Relaxed structures from a DFT study of amorphous Ta50N32O18

They can include metastable forms and reference structures, such as a clean host or a free molecule. Learned potentials proposed many of the starting structures, and made any amorphous part.

A host's cell (N36O20Ta56), relaxed in r2SCAN with forces of up to 0.23 eV/Å left:
112
Lattice="10.8129 0.0609 -0.1129 0.0621 11.2094 0.1189 -0.1143 0.1203 11.2081" pbc="T T T"
N 6.321 6.31 0.018
Ta 2.305 3.632 0.112
Ta 7.15 8.314 0.21
N 3.593 8.82 0.34
Ta 7.677 2.527 0.439
N 9.135 5.95 0.37
Ta 9.578 11.072 0.537
O 10.276 9.036 0.586
Ta 1.599 9.255 0.683
O 9.717 1.944 0.848
Ta 10.237 4.086 0.834
N 3.649 5.399 0.755
Ta 4.938 1.921 1.088
O 6.41 10.09 1.115
Ta 4.713 7.325 1.158
O 0.675 10.988 1.232
Ta 2.131 0.966 1.442
Ta 1.835 6.154 1.439
N 6.068 3.664 1.488
Ta 4.276 10.397 1.518
Ta 7.308 5.382 1.686
Ta 9.956 7.484 1.781
O 8.202 8.462 1.904
N 3.119 2.738 2.052
N 8.593 3.755 2.272
N 1.198 7.917 2.357
Ta 7.045 0.163 2.487
N 10.765 5.52 2.476
O 9.157 11.133 2.487
Ta 4.349 4.298 2.809
N 5.323 6.219 2.869
N 4.552 8.751 2.896
Ta 9.706 2.012 2.998
O 1.069 1.648 3.079
Ta 1.248 3.779 3.062
Ta 6.633 7.963 3.232
N 3.315 11.134 3.247
Ta 6.904 2.803 3.251
N 7.967 6.228 3.431
N 2.669 5.496 3.453
Ta 2.283 9.272 3.487
O 10.028 7.949 3.704
Ta 3.02 1.767 4.147
Ta 9.376 4.634 4.089
Ta 0.922 6.633 4.212
Ta 3.878 7.223 4.243
Ta 5.002 10.353 4.323
N 6.701 0.503 4.43
Ta 6.194 5.49 4.629
O 0.969 10.092 4.6
O 10.023 1.382 4.881
N 7.461 3.858 5.143
N 0.626 4.703 5.077
Ta 8.716 7.203 5.119
Ta 2.898 4.566 5.444
N 4.338 0.852 5.549
Ta 7.705 9.809 5.468
O 1.766 1.204 5.601
Ta 5.541 3.049 5.704
Ta 0.425 2.807 5.865
Ta 0.495 8.747 5.867
Ta 8.553 2.331 5.976
N 4.481 6.09 6.017
N 9.374 8.914 6.177
N 5.823 9.867 6.267
Ta 5.958 7.76 6.398
O 8.236 0.248 6.461
Ta 6.139 0.657 6.637
Ta 3.732 9.917 6.715
Ta 7.805 5.084 6.944
Ta 0.071 5.792 6.869
Ta 3.056 1.935 6.967
Ta 2.971 7.022 7.14
N 1.918 8.929 7.232
O 0.059 11.155 7.681
N 5.07 2.385 7.813
Ta 4.857 4.636 7.816
N 0.878 2.352 7.87
Ta 9.033 7.78 7.922
N 4.462 8.439 7.888
N 6.379 6.123 7.976
N 3.164 0.126 8.148
O 8.871 1.887 8.117
Ta 1.886 4.141 8.278
N 9.347 5.694 8.392
Ta 9.259 11.026 8.364
Ta 9.9 3.581 8.461
N 1.424 6.252 8.479
O 6.842 0.432 8.568
Ta 7.014 2.647 8.743
Ta 0.927 8.31 8.946
O 9.911 9.307 8.963
Ta 1.371 0.725 9.092
Ta 5.463 7.31 9.287
Ta 3.956 2.048 9.615
N 3.485 4.222 9.584
O 7.739 7.597 9.633
Ta 3.69 9.61 9.634
O 10.165 0.557 9.885
Ta 7.645 5.474 9.88
N 1.616 10.011 9.91
Ta 2.958 6.307 9.955
O 5.736 9.267 9.998
N 8.538 3.611 10.114
N 0.468 3.999 10.108
Ta 10.73 6.07 10.167
Ta 6.494 0.289 10.551
N 2.008 1.723 10.687
O 8.125 10.213 10.658
N 4.481 0.415 10.763
Ta 5.103 4.563 10.839
N 1.331 7.436 10.848

A host's cell (N36O20Ta56), relaxed in r2SCAN with forces of up to 0.23 eV/Å left:
112
Lattice="11.3117 -0.0504 -0.1958 -0.0541 11.1777 -0.075 -0.2001 -0.0748 10.9276" pbc="T T T"
N 8.021 3.364 0.042
N 6.939 6.182 0.276
O 3.572 0.894 0.499
Ta 9.688 2.142 0.511
Ta 3.752 4.622 0.504
N 1.324 6.136 0.555
O 0.524 9.428 0.586
Ta 9.887 10.022 0.645
N 5.504 3.833 0.83
Ta 10.971 7.198 0.773
Ta 8.954 5.15 1
O 0.364 2.351 1.091
N 4.244 6.63 1.098
O 7.988 1.099 1.245
Ta 7.549 7.981 1.172
Ta 0.427 4.377 1.277
Ta 6.596 10.639 1.348
N 3.023 9.445 1.419
Ta 7.006 2.827 1.76
N 2.488 4.087 1.944
O 10.346 0.463 1.965
Ta 3.7 0.058 2.138
N 9.233 6.979 2.105
N 8.407 9.748 2.117
O 5.551 1.179 2.233
Ta 5.736 5.556 2.243
Ta 2.429 6.482 2.219
Ta 4.655 8.423 2.159
Ta 1.198 9.075 2.618
O 1.706 0.108 2.702
N 7.659 4.649 2.701
Ta 0.407 1.765 3.042
N 6.626 7.357 3.073
Ta 9.797 8.602 3.294
Ta 8.824 0.479 3.352
Ta 9.443 3.596 3.397
N 0.2 3.78 3.511
Ta 3.588 4.269 3.567
N 7.812 2.201 3.809
Ta 0.131 5.811 4.031
Ta 6.848 9.338 3.968
N 2.286 5.797 4.134
Ta 8.352 6.264 4.07
O 3.908 0.213 4.192
N 0.108 9.761 4.248
Ta 6.004 1.196 4.335
N 4.807 8.711 4.316
O 1.941 1.953 4.397
O 4.631 2.829 4.433
Ta 6.568 3.918 4.427
Ta 2.914 7.803 4.646
N 8.774 10.022 4.559
Ta 1.886 10.819 4.764
Ta 5.6 6.675 4.923
N 10.1 7.162 5.002
Ta 10.379 11.055 5.356
Ta 0.381 2.859 5.608
Ta 8.6 2.294 5.852
N 7.388 6.987 5.926
Ta 0.431 8.345 5.88
Ta 4.635 10.265 5.876
Ta 3.245 2.126 6
N 5.718 4.782 6.083
Ta 2.159 5.232 6.124
Ta 8.683 8.658 6.102
N 6.63 9.565 6.075
N 3.882 6.754 6.18
N 5.25 1.051 6.269
O 0.852 10.35 6.526
N 10.503 1.623 6.577
Ta 10.61 5.591 6.581
O 9.01 10.66 6.926
Ta 7.633 5.137 7.032
Ta 5.7 2.896 7.093
Ta 7.045 0.199 7.186
N 0.675 4.187 7.202
N 3.468 3.692 7.323
O 9.126 3.777 7.33
Ta 6.207 8.192 7.56
Ta 4.539 5.47 7.652
N 0.578 7.314 7.741
Ta 2.835 7.795 7.669
Ta 2.298 0.19 7.805
N 9.269 6.17 8.028
N 8.181 8.506 8.193
Ta 10.159 0.672 8.436
Ta 1.818 3.028 8.515
N 6.308 6.217 8.517
Ta 10.294 8.107 8.589
O 10.738 9.945 8.61
Ta 7.882 2.545 8.748
O 0.858 1.234 8.794
N 2.407 9.632 8.757
Ta 4.5 9.962 8.861
O 7.932 0.412 9.052
N 5.783 2.498 9.125
Ta 9.975 4.534 9.268
N 9.824 2.458 9.421
Ta 1.116 6.093 9.423
Ta 8.04 6.759 9.56
O 4.363 5.15 9.652
N 2.814 7.168 9.729
Ta 7.28 9.677 9.688
Ta 4.228 1.448 9.786
N 0.625 4.177 9.943
Ta 6.351 4.442 9.897
O 3.033 3.016 10.087
Ta 4.881 7.183 10.127
O 5.62 10.941 10.334
O 10.063 0.314 10.491
Ta 2.106 8.828 10.483
N 9.074 8.309 10.598

A host's cell (N36O20Ta56), relaxed in r2SCAN with forces of up to 0.24 eV/Å left:
112
Lattice="11.204 -0.0096 0.1231 -0.0097 11.088 0.0263 0.1238 0.0285 11.4139" pbc="T T T"
N 10.933 1.246 0.267
N 9.953 9.404 0.295
Ta 7.334 2.591 0.352
Ta 3.501 10.742 0.432
Ta 1.766 2.009 0.603
Ta 0.627 10.402 0.71
Ta 6.246 0.001 0.989
O 10.694 6.758 0.987
Ta 5.386 7.759 0.994
Ta 2.45 7.869 1.179
Ta 4.708 2.575 1.299
O 9.15 3.412 1.271
O 2.821 3.514 1.257
O 7.425 7.93 1.422
Ta 3.909 5.298 1.453
N 8.119 0.885 1.608
O 1.919 5.987 1.611
Ta 10.058 5.121 1.671
N 3.384 1.057 2.112
O 6.66 3.36 2.14
N 2.128 9.712 2.136
Ta 9.979 1.674 2.175
O 0.725 2.253 2.455
N 5.541 6.188 2.58
N 10.858 10.892 2.616
O 8.706 5.809 2.697
Ta 4.179 9.835 3.044
O 11.181 4.614 3.138
Ta 1.64 0.446 3.164
Ta 7.222 6.932 3.24
Ta 7.091 1.589 3.314
N 5.798 11.041 3.281
Ta 5.507 4.25 3.574
N 3.537 5.178 3.612
Ta 1.617 5.884 3.626
O 8.444 8.656 3.705
O 11.133 7.286 3.846
Ta 4.335 1.547 4.021
Ta 1.482 8.598 3.95
N 9.607 2.321 4.073
Ta 4.375 7.221 4.135
Ta 10.051 0.064 4.451
N 2.403 2.422 4.46
Ta 0.471 3.13 4.452
Ta 6.816 9.628 4.471
N 3.03 10.711 4.507
N 7.922 0.321 4.906
N 6.396 7.49 4.954
Ta 9.837 8.161 5.049
N 0.575 0.803 5.16
Ta 3.262 4.068 5.375
N 1.111 4.804 5.504
N 5.223 4.784 5.689
O 8.831 6.564 5.676
Ta 8.518 2.152 5.797
N 4.793 0.978 5.945
Ta 7.137 5.442 5.916
Ta 3.38 9.329 6.038
Ta 2.576 1.048 6.196
N 4.16 7.341 6.274
Ta 0.568 9.816 6.313
Ta 5.513 2.787 6.448
Ta 2.143 6.691 6.471
N 7.643 3.777 6.755
Ta 8.47 10.3 6.771
Ta 6.02 8.397 6.878
N 9.982 8.809 7.025
Ta 10.83 1.349 7.166
N 1.911 8.51 7.359
N 1.523 2.219 7.521
Ta 0.194 4.207 7.451
Ta 4.656 5.717 7.509
N 8.651 1.315 7.639
O 10.078 5.846 7.702
N 6.74 6.466 7.667
Ta 8.731 7.339 7.727
Ta 4.702 10.979 7.701
O 1.319 5.896 8.041
N 6.578 10.019 7.997
Ta 3.185 3.167 8.376
N 5.425 3.293 8.456
Ta 7.537 2.908 8.648
O 9.503 3.826 8.907
Ta 10.437 9.811 8.885
Ta 1.9 0.708 9.074
Ta 2.697 9.006 9.104
Ta 7.557 0.288 9.209
O 10.905 0.855 9.158
N 3.528 4.984 9.224
N 9.916 7.85 9.498
N 3.783 10.754 9.648
Ta 9.822 5.695 9.684
Ta 6.879 6.423 9.75
Ta 1.44 5.028 9.825
N 0.969 9.871 9.915
Ta 4.962 1.44 9.979
Ta 10.805 2.693 10.037
N 1.661 2.816 10.14
Ta 5.636 9.382 10.071
Ta 3.945 6.733 10.209
O 8.75 1.95 10.291
Ta 5.229 4.231 10.348
O 7.293 4.248 10.251
N 1.987 7.16 10.437
Ta 0.229 7.956 10.805
N 7.414 10.089 10.941
O 8.546 6.247 11.138
Ta 8.411 8.337 11.109
O 10.935 4.489 11.184
N 4.018 8.691 11.221
Ta 9.195 0.096 11.375
N 5.543 6 11.427

A host's cell (N36O20Ta56), relaxed in r2SCAN with forces of up to 0.20 eV/Å left:
112
Lattice="11.033 0.0271 0.0699 0.0277 11.1666 0.1442 0.0723 0.1456 11.45" pbc="T T T"
Ta 6.156 3.786 0.302
Ta 8.208 1.678 0.396
N 5.387 5.716 0.365
Ta 5.398 0.589 0.525
N 4.63 2.518 0.615
N 1.967 1.539 0.741
Ta 5.354 8.936 0.661
O 8.403 6.371 0.805
N 10.973 5.169 0.915
Ta 9.055 4.334 1.05
Ta 0.071 9.56 1.053
N 9.075 10.914 1.139
N 10.041 2.481 1.158
N 1.986 7.006 1.177
N 3.769 10.538 1.486
Ta 0.977 3.278 1.629
Ta 3.714 6.022 1.664
N 2.829 4.194 1.919
Ta 6.809 6.002 1.925
O 10.282 7.86 1.886
N 6.678 8.306 2.121
Ta 2.719 8.712 2.154
Ta 1.818 0.31 2.366
Ta 7.408 10.291 2.39
N 5.881 4.065 2.507
Ta 9.84 0.851 2.576
Ta 4.213 2.763 2.706
Ta 0.708 6.239 2.655
Ta 7.31 2.623 2.9
N 8.411 4.765 2.911
N 0.081 10.345 2.961
N 5.139 6.424 3.23
Ta 4.747 11.016 3.349
N 0.514 4.333 3.357
N 5.86 1.505 3.606
O 4.198 8.909 3.59
Ta 9.95 8.791 3.746
O 8.958 2.176 3.975
Ta 6.377 7.941 4.138
Ta 2.462 4.332 4.163
N 10.478 6.785 4.23
N 6.587 10.09 4.294
Ta 3.513 7.005 4.43
Ta 5.433 4.765 4.489
Ta 8.729 5.825 4.535
Ta 10.897 2.75 4.564
O 8.299 7.921 4.608
Ta 2.634 1.461 4.898
Ta 0.482 10.764 4.944
Ta 8.351 0.202 4.998
O 6.894 3.458 5.021
O 6.844 6.088 5.271
N 4.231 0.165 5.366
Ta 0.861 7.74 5.414
Ta 3.168 9.53 5.383
Ta 5.572 1.866 5.583
N 9.59 4.405 5.618
N 1.622 3.154 5.688
N 3.755 5.29 5.675
N 4.926 8.235 5.832
Ta 8.449 2.786 6.306
Ta 5.872 10.151 6.294
N 1.538 0.631 6.662
Ta 9.676 9.403 6.715
N 2.465 8.206 6.846
Ta 3.416 3.558 6.947
Ta 0.154 4.115 6.883
N 7.742 9.916 6.862
Ta 10.495 1.04 7.02
N 0.478 6.281 6.973
O 5.408 3.306 7.112
Ta 2.487 6.09 7.285
O 8.845 7.59 7.395
Ta 3.6 0.451 7.454
N 5.718 0.58 7.618
Ta 1.387 9.832 7.555
Ta 4.404 8.213 7.874
Ta 7.81 0.369 8.044
N 7.686 2.582 8.202
N 1.825 4.194 8.209
Ta 10.561 7.374 8.435
Ta 1.562 2.04 8.55
Ta 7.325 8.471 8.564
N 3.648 2.269 8.766
N 5.823 7.067 8.786
Ta 5.752 2.264 8.898
O 10.303 4.734 8.873
N 3.144 6.937 9.037
N 10.727 1.235 9.099
Ta 9.519 2.927 9.076
O 2.265 11.076 9.093
O 0.828 8.747 9.227
Ta 10.317 10.352 9.409
Ta 5.461 10.486 9.578
O 5.628 4.084 9.799
O 9.179 7.008 9.794
Ta 4.648 5.914 9.87
Ta 0.947 4.456 10.096
O 0.681 6.578 10.104
N 6.862 0.858 10.152
O 3.876 9.296 10.326
O 2.952 4.652 10.533
N 6.665 8.91 10.495
Ta 3.122 2.669 10.803
Ta 2.281 7.928 10.774
O 8.159 3.737 10.85
O 0.611 10.837 10.91
Ta 0.203 1.703 10.99
Ta 8.015 10.39 10.954
O 9.748 9.086 11.076
Ta 2.704 10.831 11.151
Ta 10.204 7.089 11.459
